Relaxed structures from a DFT study of gaseous InHF2; name: difluorohydridoindium

They can include metastable forms and fragments. An ion may have rearranged or come apart. Learned potentials proposed many of the starting structures.

The cation of InHF2 (2 F, 1 H and 1 In atoms, charge +1, doublet), relaxed in ωB97X-D3(BJ):
4
pbc="F F F"
In -1.256 0.511 -0.564
H 1.595 -0.081 0.195
F 1.066 0.469 -0.35
F -1.404 -0.899 0.72

The anion of InHF2 (2 F, 1 H and 1 In atoms, charge -1, doublet), relaxed in ωB97X-D3(BJ):
4
pbc="F F F"
In -0.063 -0.512 0.263
H 0.539 -0.919 -1.374
F 1.267 0.803 1.085
F -1.743 0.628 0.026
